Relaxed structures from a DFT study of the etch step SF6(g) → 3 F (each on 1 Ir) + SF3 (near the surface, with no covalent bond to it), where the SF3 is held as a cation (SF6 breaking its S-F bond) on bare Ir(111)

They can include metastable forms and reference structures, such as a clean host or a free molecule. Learned potentials proposed many of the starting structures, and made any amorphous part.

A slab (F6Ir64S), relaxed in r2SCAN+rVV10 with the first 32 atoms held:
71
Lattice="10.8437 0 0 -5.4218 9.3909 0 0 0 25" pbc="T T F"
Ir 0 1.565 6
Ir 2.711 1.565 6
Ir 5.422 1.565 6
Ir 8.133 1.565 6
Ir -1.355 3.913 6
Ir 1.355 3.913 6
Ir 4.066 3.913 6
Ir 6.777 3.913 6
Ir -2.711 6.261 6
Ir 0 6.261 6
Ir 2.711 6.261 6
Ir 5.422 6.261 6
Ir -4.066 8.608 6
Ir -1.355 8.608 6
Ir 1.355 8.608 6
Ir 4.066 8.608 6
Ir 1.355 0.783 8.213
Ir 4.066 0.783 8.213
Ir 6.777 0.783 8.213
Ir 9.488 0.783 8.213
Ir 0 3.13 8.213
Ir 2.711 3.13 8.213
Ir 5.422 3.13 8.213
Ir 8.133 3.13 8.213
Ir -1.356 5.478 8.213
Ir 1.355 5.478 8.213
Ir 4.066 5.478 8.213
Ir 6.777 5.478 8.213
Ir -2.711 7.826 8.213
Ir 0 7.826 8.213
Ir 2.711 7.826 8.213
Ir 5.422 7.826 8.213
Ir 2.708 0.001 10.393
Ir 5.42 0.002 10.393
Ir 8.131 0.002 10.392
Ir 10.841 0.002 10.392
Ir 1.353 2.349 10.392
Ir 4.064 2.349 10.393
Ir 6.775 2.349 10.393
Ir 9.486 2.349 10.393
Ir -0.002 4.696 10.392
Ir 2.709 4.697 10.393
Ir 5.419 4.697 10.393
Ir 8.13 4.696 10.393
Ir -1.358 7.044 10.392
Ir 1.354 7.045 10.393
Ir 4.064 7.045 10.393
Ir 6.774 7.045 10.393
Ir 0.001 1.565 12.569
Ir 2.712 1.565 12.569
Ir 5.423 1.565 12.57
Ir 8.133 1.564 12.57
Ir -1.355 3.912 12.57
Ir 1.357 3.912 12.569
Ir 4.067 3.913 12.57
Ir 6.778 3.912 12.569
Ir -2.711 6.259 12.567
Ir 0.002 6.259 12.567
Ir 2.712 6.26 12.569
Ir 5.423 6.261 12.569
Ir -4.065 8.608 12.569
Ir -1.355 8.609 12.567
Ir 1.356 8.608 12.569
Ir 4.067 8.608 12.569
F -0.262 6.366 15.81
F -2.488 6.487 15.802
F -1.271 8.355 15.77
S -1.343 7.086 16.707
F -1.415 5.82 17.636
F -0.199 7.686 17.603
F -2.423 7.806 17.595

A slab (F6Ir64S), relaxed in r2SCAN+rVV10 with the first 32 atoms held:
71
Lattice="10.8437 0 0 -5.4218 9.3909 0 0 0 25" pbc="T T F"
Ir 0 1.565 6
Ir 2.711 1.565 6
Ir 5.422 1.565 6
Ir 8.133 1.565 6
Ir -1.355 3.913 6
Ir 1.355 3.913 6
Ir 4.066 3.913 6
Ir 6.777 3.913 6
Ir -2.711 6.261 6
Ir 0 6.261 6
Ir 2.711 6.261 6
Ir 5.422 6.261 6
Ir -4.066 8.608 6
Ir -1.355 8.608 6
Ir 1.355 8.608 6
Ir 4.066 8.608 6
Ir 1.355 0.783 8.213
Ir 4.066 0.783 8.213
Ir 6.777 0.783 8.213
Ir 9.488 0.783 8.213
Ir 0 3.13 8.213
Ir 2.711 3.13 8.213
Ir 5.422 3.13 8.213
Ir 8.133 3.13 8.213
Ir -1.356 5.478 8.213
Ir 1.355 5.478 8.213
Ir 4.066 5.478 8.213
Ir 6.777 5.478 8.213
Ir -2.711 7.826 8.213
Ir 0 7.826 8.213
Ir 2.711 7.826 8.213
Ir 5.422 7.826 8.213
Ir 2.708 0.001 10.393
Ir 5.419 0.001 10.394
Ir 8.131 0.002 10.392
Ir 10.841 0.002 10.393
Ir 1.353 2.349 10.393
Ir 4.064 2.349 10.393
Ir 6.774 2.349 10.393
Ir 9.486 2.349 10.393
Ir -0.002 4.696 10.392
Ir 2.709 4.697 10.393
Ir 5.42 4.697 10.393
Ir 8.13 4.697 10.393
Ir -1.358 7.044 10.392
Ir 1.354 7.045 10.392
Ir 4.065 7.045 10.393
Ir 6.774 7.045 10.393
Ir 0.001 1.565 12.57
Ir 2.712 1.564 12.569
Ir 5.422 1.565 12.57
Ir 8.133 1.564 12.569
Ir -1.356 3.911 12.569
Ir 1.358 3.911 12.568
Ir 4.067 3.913 12.57
Ir 6.779 3.912 12.57
Ir -2.71 6.26 12.57
Ir 0 6.26 12.564
Ir 2.712 6.26 12.569
Ir 5.423 6.26 12.57
Ir -4.065 8.608 12.57
Ir -1.355 8.608 12.569
Ir 1.357 8.609 12.568
Ir 4.067 8.608 12.57
F 0.122 7.325 15.686
F 0.146 5.095 15.757
F -1.428 6.23 16.847
S 0.146 6.246 16.838
F 1.719 6.262 16.815
F 0.145 7.395 17.911
F 0.168 5.169 17.983
